Relaxed structures from a DFT study of these cases:
- interstitial O in Ta2N (P-31m)
- a neutral N vacancy in Ta2N (P-31m); the lowest of the inequivalent N sites
- O trapped at a vacancy of N in Ta2N (P-31m); the lowest of the inequivalent N sites
- a neutral Ta vacancy in Ta2N (P-31m)
- O trapped at a vacancy of Ta in Ta2N (P-31m)
- O migration by the interstitial mechanism in Ta2N (P-31m)

They can include metastable forms, forms that only their symmetry keeps from distorting, and reference structures, such as a clean host or a free molecule. Many lattices were held, and may come from another functional. Learned potentials proposed many of the starting structures, and made any amorphous part.

A supercell (36 N, 1 O and 72 Ta atoms), relaxed in r2SCAN:
109
Lattice="-5.2978 9.176 4.9367 5.2978 9.176 -4.9367 -10.5956 0 -4.9367" pbc="T T T"
Ta -6.179 7.642 -8.663
Ta -3.53 9.155 -8.675
Ta -6.198 10.695 -8.702
N -5.289 6.123 -7.404
N -2.652 7.645 -7.404
N -7.941 7.657 -7.405
Ta -7.06 6.129 -6.16
Ta -4.423 7.669 -6.159
Ta -1.773 9.172 -6.152
Ta -4.391 10.698 -6.226
Ta -7.083 12.217 -6.226
Ta -7.078 9.187 -6.142
N -7.937 4.596 -4.951
N -2.658 4.596 -4.921
N -10.593 9.177 -4.936
N -5.298 9.229 -4.937
N -0.003 9.178 -4.936
O -5.3 12.235 -4.936
N -7.901 13.738 -4.935
N -2.693 13.739 -4.937
Ta -8.812 3.05 -3.766
Ta -11.479 4.608 -3.766
Ta -6.181 1.526 -3.72
Ta -3.536 3.063 -3.708
Ta -6.177 4.591 -3.726
Ta -0.884 4.591 -3.713
Ta -8.812 6.129 -3.737
Ta -3.535 6.13 -3.712
Ta 1.771 6.119 -3.707
Ta -11.475 7.648 -3.72
Ta -6.173 7.669 -3.713
Ta -0.879 7.656 -3.715
Ta -8.823 9.172 -3.72
Ta -3.518 9.187 -3.73
Ta 1.763 9.178 -3.72
Ta -11.474 10.697 -3.715
Ta -0.883 10.714 -3.721
Ta -8.828 12.217 -3.73
Ta 1.747 12.244 -3.738
Ta -11.467 13.761 -3.712
Ta -0.905 13.76 -3.713
Ta -8.815 15.276 -3.713
Ta -3.548 15.301 -3.73
Ta -6.188 16.82 -3.72
Ta -6.206 10.697 -3.646
Ta -3.513 12.22 -3.647
Ta -6.176 13.79 -3.645
N -10.596 3.059 -2.555
N -7.945 1.519 -2.491
N -2.654 1.527 -2.468
N -5.31 3.058 -2.468
N 0 3.059 -2.468
N -10.586 6.124 -2.49
N -5.307 6.123 -2.468
N 0 6.124 -2.468
N -13.237 7.636 -2.468
N -7.944 7.645 -2.468
N -2.654 7.658 -2.468
N -13.239 10.702 -2.468
N 2.638 10.709 -2.491
N -10.584 12.234 -2.467
N 0 12.238 -2.468
N 0 15.283 -2.467
N -2.655 16.813 -2.467
N -7.949 10.694 -2.445
N -2.639 10.711 -2.445
N -5.298 12.235 -2.381
N -5.307 15.301 -2.445
Ta -9.717 4.612 -1.289
Ta -4.42 1.522 -1.221
Ta -7.066 3.041 -1.205
Ta -1.769 3.059 -1.222
Ta -4.427 4.585 -1.224
Ta 0.884 4.591 -1.222
Ta -12.345 6.124 -1.205
Ta -7.078 6.101 -1.223
Ta -1.772 6.12 -1.228
Ta -9.705 7.643 -1.214
Ta -4.416 7.643 -1.209
Ta 0.879 7.655 -1.22
Ta -12.352 9.175 -1.22
Ta -7.065 9.155 -1.198
Ta -1.763 9.179 -1.216
Ta -9.712 10.702 -1.215
Ta -4.398 10.695 -1.17
Ta 0.882 10.713 -1.215
Ta -12.357 12.238 -1.228
Ta -7.081 12.226 -1.169
Ta -1.747 12.244 -1.198
Ta -9.716 13.768 -1.209
Ta -4.414 13.784 -1.169
Ta 0.906 13.76 -1.222
Ta -7.082 15.306 -1.197
Ta -1.761 15.295 -1.209
Ta -4.418 16.825 -1.216
N -2.66 4.593 -0.014
N -10.595 9.173 0.001
N -5.299 9.164 0.016
N -2.638 13.769 0.015
Ta -3.536 6.119 1.211
Ta -6.189 7.638 1.225
Ta -8.839 9.176 1.222
Ta -3.533 9.171 1.229
Ta -6.182 10.703 1.223
Ta -3.529 12.235 1.223
Ta -4.406 7.638 3.713
Ta -7.062 9.171 3.709
Ta -4.413 10.703 3.715
N -5.296 9.165 4.923

A supercell (36 N, 1 O and 72 Ta atoms), relaxed in r2SCAN:
109
Lattice="-5.2978 9.176 4.9367 5.2978 9.176 -4.9367 -10.5956 0 -4.9367" pbc="T T T"
Ta -6.176 7.647 -8.664
Ta -3.5 9.175 -8.707
Ta -6.177 10.704 -8.664
Ta -1.457 9.176 -6.345
Ta -7.073 6.112 -6.162
Ta -7.073 12.239 -6.162
Ta -4.452 7.59 -6.12
Ta -7.093 9.175 -6.139
Ta -4.452 10.761 -6.12
O -3.312 9.175 -5.607
N -7.951 4.59 -4.942
N -2.644 4.596 -4.936
N -5.427 9.175 -4.86
N 0.072 9.175 -4.932
N -7.951 13.761 -4.942
N -2.644 13.755 -4.936
Ta -6.158 1.542 -3.733
Ta -8.82 3.07 -3.727
Ta -3.521 3.064 -3.717
Ta -11.476 4.588 -3.72
Ta -6.181 4.592 -3.725
Ta -0.875 4.593 -3.722
Ta -8.836 6.12 -3.727
Ta -3.519 6.106 -3.708
Ta 1.773 6.104 -3.714
Ta -11.476 7.646 -3.718
Ta -6.203 7.638 -3.689
Ta -0.88 7.656 -3.737
Ta -8.838 9.175 -3.713
Ta 1.789 9.175 -3.716
Ta -11.476 10.705 -3.718
Ta -6.203 10.713 -3.689
Ta -0.88 10.694 -3.737
Ta -8.836 12.231 -3.727
Ta -3.519 12.244 -3.708
Ta 1.773 12.247 -3.714
Ta -11.476 13.763 -3.72
Ta -6.181 13.759 -3.725
Ta -0.875 13.758 -3.722
Ta -8.82 15.281 -3.727
Ta -3.521 15.286 -3.717
Ta -6.158 16.809 -3.733
Ta -3.547 9.175 -3.631
N -7.963 1.535 -2.491
N -10.608 3.07 -2.482
N -5.285 3.067 -2.471
N -10.595 6.12 -2.471
N -5.303 6.114 -2.463
N 0.003 6.124 -2.474
N -7.962 7.641 -2.455
N 2.65 7.644 -2.469
N -7.962 10.71 -2.455
N 2.65 10.707 -2.469
N -10.595 12.231 -2.471
N -5.303 12.237 -2.463
N 0.003 12.227 -2.474
N -10.608 15.281 -2.482
N -5.285 15.284 -2.471
N -7.963 16.816 -2.491
N -2.648 7.651 -2.439
N -2.649 10.7 -2.438
Ta -4.355 1.571 -1.199
Ta -7.066 3.045 -1.224
Ta -1.751 3.068 -1.214
Ta -9.711 4.597 -1.215
Ta -4.408 4.598 -1.22
Ta 0.882 4.593 -1.222
Ta -12.364 6.113 -1.224
Ta -7.068 6.11 -1.211
Ta -1.766 6.12 -1.222
Ta -9.713 7.639 -1.214
Ta -4.43 7.641 -1.198
Ta 0.876 7.65 -1.218
Ta -12.355 9.175 -1.223
Ta -7.076 9.175 -1.206
Ta -1.776 9.175 -1.195
Ta -9.713 10.712 -1.214
Ta -4.43 10.71 -1.198
Ta 0.876 10.701 -1.218
Ta -12.364 12.238 -1.224
Ta -7.068 12.241 -1.211
Ta -1.766 12.23 -1.222
Ta -9.711 13.754 -1.215
Ta -4.408 13.753 -1.22
Ta 0.882 13.758 -1.222
Ta -7.065 15.306 -1.224
Ta -1.751 15.283 -1.214
Ta -4.355 16.78 -1.199
N -2.644 4.591 -0.001
N -10.588 9.175 -0.01
N -5.304 9.175 0.01
N -0.002 9.176 0.001
N -2.644 13.76 -0.001
Ta -3.525 6.12 1.215
Ta -6.179 7.643 1.219
Ta -8.833 9.175 1.218
Ta -3.529 9.175 1.219
Ta -6.179 10.707 1.219
Ta -3.526 12.231 1.215
N -5.293 6.111 2.464
N -7.931 7.641 2.459
N -2.645 7.647 2.466
N -7.931 10.71 2.459
N -2.645 10.704 2.466
N -5.293 12.239 2.464
Ta -4.413 7.643 3.71
Ta -7.043 9.175 3.706
Ta -4.413 10.709 3.71
N -5.291 9.175 4.929

A supercell (36 N, 1 O and 72 Ta atoms), relaxed in r2SCAN:
109
Lattice="-5.2978 9.176 4.9367 5.2978 9.176 -4.9367 -10.5956 0 -4.9367" pbc="T T T"
Ta -6.18 7.646 -8.663
Ta -3.529 9.159 -8.674
Ta -6.196 10.697 -8.702
N -5.288 6.128 -7.405
N -2.651 7.647 -7.403
N -7.941 7.657 -7.403
Ta -7.061 6.129 -6.158
Ta -4.419 7.667 -6.155
Ta -1.772 9.175 -6.152
Ta -4.415 10.725 -6.2
Ta -7.045 12.227 -6.2
Ta -7.075 9.185 -6.149
N -7.937 4.595 -4.952
N -2.662 4.598 -4.919
N -10.592 9.177 -4.937
N -5.296 9.219 -4.938
N -0.001 9.178 -4.937
N -5.297 12.235 -4.892
N -7.91 13.743 -4.938
N -2.685 13.745 -4.939
Ta -8.812 3.049 -3.765
Ta -11.476 4.607 -3.765
Ta -6.181 1.526 -3.718
Ta -3.537 3.061 -3.706
Ta -6.178 4.589 -3.727
Ta -0.882 4.591 -3.713
Ta -8.815 6.128 -3.737
Ta -3.535 6.123 -3.712
Ta 1.771 6.122 -3.706
Ta -11.473 7.647 -3.718
Ta -6.177 7.662 -3.715
Ta -0.875 7.656 -3.717
Ta -8.822 9.175 -3.72
Ta -3.514 9.182 -3.724
Ta 1.765 9.18 -3.718
Ta -11.473 10.695 -3.717
Ta -6.185 10.68 -3.678
Ta -0.883 10.712 -3.72
Ta -8.833 12.218 -3.724
Ta -3.505 12.244 -3.678
Ta 1.751 12.242 -3.737
Ta -11.471 13.766 -3.711
Ta -6.201 13.782 -3.678
Ta -0.896 13.76 -3.716
Ta -8.818 15.285 -3.716
Ta -3.544 15.305 -3.724
Ta -6.185 16.818 -3.72
N -10.594 3.059 -2.578
N -7.951 1.519 -2.482
N -5.308 3.058 -2.466
N 0.001 3.059 -2.468
N -10.583 6.118 -2.482
N -5.31 6.12 -2.468
N 0 6.124 -2.469
N -13.237 7.638 -2.466
N -7.945 7.644 -2.466
N -2.653 7.655 -2.47
N -13.238 10.703 -2.469
N -7.943 10.691 -2.455
N -2.636 10.716 -2.455
N 2.644 10.716 -2.482
N -10.585 12.235 -2.469
N 0.003 12.238 -2.467
N -5.311 15.298 -2.455
N 0.006 15.282 -2.469
N -2.653 16.815 -2.47
O -5.296 12.236 -2.334
Ta -9.727 4.577 -1.263
Ta -4.417 1.521 -1.219
Ta -7.064 3.044 -1.213
Ta -1.767 3.06 -1.224
Ta -4.424 4.584 -1.222
Ta 0.886 4.59 -1.224
Ta -12.346 6.124 -1.213
Ta -7.078 6.103 -1.219
Ta -1.771 6.119 -1.23
Ta -9.707 7.642 -1.215
Ta -4.417 7.637 -1.211
Ta 0.878 7.655 -1.219
Ta -12.351 9.178 -1.218
Ta -7.069 9.163 -1.197
Ta -1.762 9.178 -1.216
Ta -4.392 10.648 -1.168
Ta -9.712 10.703 -1.216
Ta 0.886 10.713 -1.215
Ta -12.356 12.24 -1.23
Ta -7.123 12.244 -1.169
Ta -1.749 12.237 -1.197
Ta -9.718 13.772 -1.211
Ta -4.375 13.812 -1.168
Ta 0.904 13.759 -1.219
Ta -7.072 15.306 -1.197
Ta -1.755 15.296 -1.211
Ta -4.416 16.825 -1.216
N -2.658 4.593 -0.015
N -10.595 9.174 0
N -5.298 9.16 0.018
N -2.633 13.772 0.018
Ta -3.532 6.119 1.21
Ta -6.183 7.641 1.225
Ta -8.84 9.178 1.22
Ta -3.529 9.171 1.231
Ta -6.181 10.704 1.224
Ta -3.528 12.235 1.224
N -7.95 10.702 2.468
Ta -4.405 7.641 3.715
Ta -7.06 9.17 3.707
Ta -4.413 10.703 3.713
N -5.295 9.166 4.922

A supercell (35 N, 1 O and 72 Ta atoms), relaxed in r2SCAN:
108
Lattice="-5.2978 9.176 4.9367 5.2978 9.176 -4.9367 -10.5956 0 -4.9367" pbc="T T T"
N -5.3 9.178 -9.869
Ta -6.181 7.646 -8.653
Ta -3.533 9.177 -8.652
Ta -6.181 10.704 -8.655
N -5.298 6.116 -7.405
N -2.65 7.646 -7.402
Ta -7.064 6.116 -6.153
Ta -4.415 7.646 -6.152
Ta -7.065 9.173 -6.152
Ta -1.767 9.176 -6.152
Ta -4.417 10.703 -6.154
Ta -7.065 12.231 -6.153
N -7.947 4.588 -4.936
N -2.649 4.587 -4.936
N -5.299 9.176 -4.936
N 0 9.176 -4.936
N -7.948 13.76 -4.932
Ta -6.182 1.529 -3.716
Ta -8.83 3.062 -3.719
Ta -3.535 3.059 -3.721
Ta -11.479 4.592 -3.72
Ta -6.182 4.589 -3.72
Ta -0.886 4.587 -3.718
Ta -8.831 6.117 -3.721
Ta -3.533 6.117 -3.721
Ta 1.765 6.115 -3.719
Ta -6.181 7.649 -3.718
Ta -0.884 7.646 -3.721
Ta -11.443 7.659 -3.731
Ta -8.828 9.178 -3.72
Ta -3.532 9.176 -3.721
Ta 1.766 9.173 -3.721
Ta -11.482 10.703 -3.72
Ta -6.179 10.707 -3.72
Ta -0.882 10.703 -3.718
Ta -8.83 12.234 -3.718
Ta -3.531 12.235 -3.72
Ta 1.766 12.232 -3.72
Ta -11.482 13.762 -3.719
Ta -6.181 13.764 -3.716
Ta -0.883 13.764 -3.721
Ta -8.831 15.291 -3.715
Ta -3.53 15.292 -3.719
Ta -6.18 16.822 -3.715
N -7.948 1.53 -2.468
N -2.652 1.53 -2.468
N -10.597 3.059 -2.468
N -5.299 3.059 -2.468
N 0 3.057 -2.467
N -10.598 6.118 -2.468
N -5.299 6.117 -2.468
N 0 6.116 -2.468
N -7.948 7.647 -2.468
N -2.65 7.646 -2.47
N 2.648 7.646 -2.468
N -7.945 10.706 -2.468
N -2.648 10.706 -2.468
N 2.648 10.702 -2.468
N -10.596 12.233 -2.468
N -5.298 12.235 -2.468
N 0.001 12.235 -2.468
N -5.297 15.293 -2.468
Ta -4.418 1.531 -1.216
Ta -7.066 3.059 -1.216
Ta -1.767 3.058 -1.218
Ta -9.714 4.588 -1.215
Ta -4.416 4.588 -1.22
Ta 0.885 4.586 -1.217
Ta -12.355 6.08 -1.205
Ta -7.067 6.116 -1.217
Ta -1.765 6.115 -1.221
Ta -9.717 7.645 -1.216
Ta -4.417 7.646 -1.221
Ta 0.882 7.645 -1.22
Ta -12.332 9.2 -1.206
Ta -7.064 9.176 -1.217
Ta -1.766 9.177 -1.221
Ta -9.71 10.705 -1.216
Ta -4.414 10.705 -1.22
Ta 0.882 10.704 -1.218
Ta -12.362 12.234 -1.215
Ta -7.062 12.235 -1.215
Ta -1.766 12.238 -1.217
Ta -9.711 13.763 -1.218
Ta -4.414 13.765 -1.216
Ta 0.883 13.768 -1.216
Ta -7.064 15.293 -1.215
Ta -1.766 15.293 -1.216
Ta -4.416 16.825 -1.218
N -7.947 4.588 0
N -2.648 4.584 -0.004
N -10.593 9.176 0.005
N -5.301 9.176 -0.004
N 0.002 9.178 -0.004
N -2.649 13.764 0
Ta -3.539 6.08 1.205
Ta -6.177 7.645 1.217
Ta -8.831 9.176 1.218
Ta -3.562 9.2 1.206
Ta -6.184 10.705 1.217
Ta -3.532 12.233 1.216
N -5.296 6.118 2.469
N -7.946 7.647 2.468
O -2.649 7.646 2.468
N -2.649 10.704 2.469
Ta -4.451 7.659 3.731
Ta -7.066 9.178 3.721
Ta -4.412 10.703 3.721

A supercell (35 N, 1 O and 72 Ta atoms), relaxed in r2SCAN:
108
Lattice="-5.2978 9.176 4.9367 5.2978 9.176 -4.9367 -10.5956 0 -4.9367" pbc="T T T"
Ta -6.196 7.622 -8.65
Ta -3.504 9.176 -8.65
Ta -6.196 10.73 -8.651
N -5.3 6.12 -7.402
N -7.944 7.646 -7.402
N -2.651 7.65 -7.402
N -7.944 10.705 -7.402
N -2.651 10.702 -7.402
N -5.3 12.231 -7.402
Ta -7.065 6.116 -6.148
Ta -4.416 7.647 -6.147
Ta -7.063 9.175 -6.147
Ta -1.766 9.176 -6.148
Ta -4.416 10.704 -6.147
Ta -7.064 12.235 -6.148
N -7.949 4.585 -4.934
N -2.649 4.588 -4.937
N -5.298 9.176 -4.931
N 0.003 9.176 -4.934
N -7.949 13.766 -4.934
Ta -6.179 1.528 -3.72
Ta -8.83 3.058 -3.717
Ta -3.532 3.058 -3.72
Ta -11.48 4.589 -3.72
Ta -6.181 4.586 -3.719
Ta -0.884 4.587 -3.72
Ta -8.831 6.116 -3.719
Ta -3.532 6.117 -3.722
Ta 1.765 6.115 -3.72
Ta -11.479 7.647 -3.72
Ta -6.182 7.645 -3.717
Ta -0.882 7.646 -3.719
Ta -8.83 9.176 -3.721
Ta -3.532 9.175 -3.717
Ta 1.766 9.176 -3.717
Ta -11.479 10.704 -3.72
Ta -6.182 10.706 -3.717
Ta -0.882 10.706 -3.719
Ta -8.831 12.235 -3.719
Ta -3.532 12.234 -3.721
Ta 1.765 12.236 -3.72
Ta -11.48 13.762 -3.72
Ta -6.181 13.765 -3.719
Ta -0.884 13.764 -3.72
Ta -8.83 15.293 -3.718
Ta -3.532 15.293 -3.72
Ta -6.179 16.823 -3.72
N -5.298 3.057 -2.468
N -10.597 6.116 -2.468
N -5.298 6.114 -2.469
N 0.001 6.116 -2.469
N -7.949 7.645 -2.468
N -2.647 7.645 -2.469
N -7.949 10.706 -2.469
N -2.648 10.706 -2.469
N -10.597 12.235 -2.468
N -5.298 12.236 -2.469
N 0.001 12.235 -2.468
N -5.298 15.294 -2.468
Ta -4.417 1.529 -1.216
Ta -7.065 3.058 -1.217
Ta -1.766 3.058 -1.22
Ta -9.713 4.587 -1.217
Ta -4.415 4.586 -1.218
Ta 0.883 4.589 -1.217
Ta -12.361 6.115 -1.217
Ta -7.064 6.117 -1.215
Ta -1.765 6.116 -1.218
Ta -9.714 7.645 -1.218
Ta -4.415 7.646 -1.22
Ta 0.883 7.647 -1.217
Ta -12.362 9.176 -1.219
Ta -7.065 9.175 -1.22
Ta -1.767 9.176 -1.215
Ta -9.714 10.706 -1.218
Ta -4.415 10.706 -1.22
Ta 0.883 10.704 -1.217
Ta -12.362 12.236 -1.217
Ta -7.064 12.234 -1.216
Ta -1.765 12.235 -1.218
Ta -9.713 13.764 -1.217
Ta -4.415 13.765 -1.218
Ta 0.884 13.762 -1.217
Ta -7.065 15.293 -1.217
Ta -1.766 15.293 -1.22
Ta -4.417 16.823 -1.217
O -0.001 0 -0.001
N -7.947 4.588 0
N -2.648 4.585 -0.003
N -10.599 9.176 -0.003
N -5.298 9.176 -0.006
N 0 9.176 0
N -2.648 13.766 -0.003
Ta -3.532 6.116 1.211
Ta -6.18 7.647 1.21
Ta -8.83 9.176 1.211
Ta -3.534 9.175 1.21
Ta -6.181 10.704 1.21
Ta -3.532 12.234 1.211
N -5.297 6.12 2.465
N -7.945 7.649 2.465
N -2.653 7.646 2.465
N -7.946 10.702 2.465
N -2.653 10.705 2.465
N -5.296 12.231 2.464
Ta -4.401 7.622 3.713
Ta -7.093 9.176 3.712
Ta -4.401 10.729 3.713

A supercell (36 N, 1 O and 71 Ta atoms), relaxed in r2SCAN:
108
Lattice="-5.2978 9.176 4.9367 5.2978 9.176 -4.9367 -10.5956 0 -4.9367" pbc="T T T"
Ta -6.156 7.643 -8.717
Ta -3.552 9.173 -8.672
Ta -6.183 10.718 -8.636
N -5.292 6.108 -7.385
N -7.912 7.647 -7.429
N -7.943 10.718 -7.397
N -2.671 10.688 -7.413
N -5.303 12.244 -7.398
N -2.647 7.66 -7.325
Ta -7.057 6.113 -6.166
Ta -7.063 9.178 -6.155
Ta -7.078 12.275 -6.155
Ta -4.424 7.636 -6.114
Ta -1.768 9.191 -6.126
Ta -4.428 10.712 -6.148
N -7.972 13.855 -4.967
N -7.943 4.587 -4.943
N -2.649 4.573 -4.922
N -5.308 9.184 -4.926
N 0.004 9.179 -4.928
N -2.657 13.757 -4.944
O -7.952 16.791 -4.943
Ta -11.43 7.63 -3.79
Ta -6.188 1.528 -3.73
Ta -8.835 3.049 -3.722
Ta -3.536 3.041 -3.715
Ta -11.479 4.578 -3.739
Ta -6.185 4.587 -3.722
Ta -0.88 4.575 -3.71
Ta -8.821 6.114 -3.719
Ta -3.535 6.116 -3.723
Ta 1.766 6.106 -3.723
Ta -0.885 7.649 -3.714
Ta -6.187 7.653 -3.71
Ta -8.819 9.184 -3.725
Ta -3.54 9.183 -3.714
Ta 1.782 9.174 -3.718
Ta -11.468 10.717 -3.731
Ta -6.189 10.725 -3.72
Ta -0.884 10.704 -3.71
Ta -3.54 12.236 -3.72
Ta 1.76 12.236 -3.726
Ta -8.831 12.261 -3.728
Ta -0.893 13.728 -3.738
Ta -11.461 13.774 -3.73
Ta -6.183 13.785 -3.746
Ta -3.529 15.302 -3.713
Ta -6.183 16.797 -3.663
Ta -8.833 15.299 -3.621
N -5.299 3.059 -2.466
N -10.581 6.108 -2.495
N -5.304 6.113 -2.473
N -0.006 6.116 -2.467
N -7.952 7.648 -2.463
N -2.648 7.648 -2.473
N -7.952 10.714 -2.469
N -2.654 10.71 -2.466
N -10.594 12.235 -2.471
N -5.307 12.241 -2.472
N 0.001 12.232 -2.464
N -5.288 15.298 -2.452
N -0.031 15.288 -2.482
Ta -12.355 6.168 -1.319
Ta -12.388 9.153 -1.271
Ta -4.412 1.528 -1.214
Ta -7.074 3.055 -1.234
Ta -1.766 3.052 -1.222
Ta -9.72 4.581 -1.219
Ta -4.428 4.593 -1.201
Ta 0.884 4.583 -1.217
Ta -7.066 6.112 -1.212
Ta -1.768 6.13 -1.199
Ta -9.71 7.635 -1.204
Ta -4.415 7.644 -1.232
Ta 0.897 7.655 -1.246
Ta -7.07 9.172 -1.212
Ta -1.76 9.181 -1.224
Ta -9.729 10.681 -1.225
Ta -4.42 10.705 -1.217
Ta 0.896 10.72 -1.219
Ta -12.354 12.221 -1.216
Ta -7.059 12.223 -1.212
Ta -1.774 12.23 -1.211
Ta -9.706 13.734 -1.2
Ta -4.401 13.764 -1.226
Ta 0.842 13.802 -1.244
Ta -7.05 15.272 -1.186
Ta -1.742 15.295 -1.229
Ta -4.391 16.817 -1.189
N -2.66 4.598 0.001
N -15.874 9.175 0
N -10.626 9.152 0.012
N -5.295 9.161 -0.01
N 0.021 9.187 -0.021
N -2.649 13.761 0.005
Ta -6.167 7.591 1.204
Ta -3.491 9.143 1.177
Ta -8.842 9.161 1.233
Ta -6.166 10.666 1.233
Ta -3.529 12.225 1.229
Ta -3.548 6.119 1.288
N -2.598 7.674 2.351
N -7.927 7.653 2.481
N -7.944 10.687 2.471
N -2.648 10.694 2.465
N -5.292 12.22 2.471
Ta -7.026 9.163 3.74
Ta -4.419 10.684 3.735
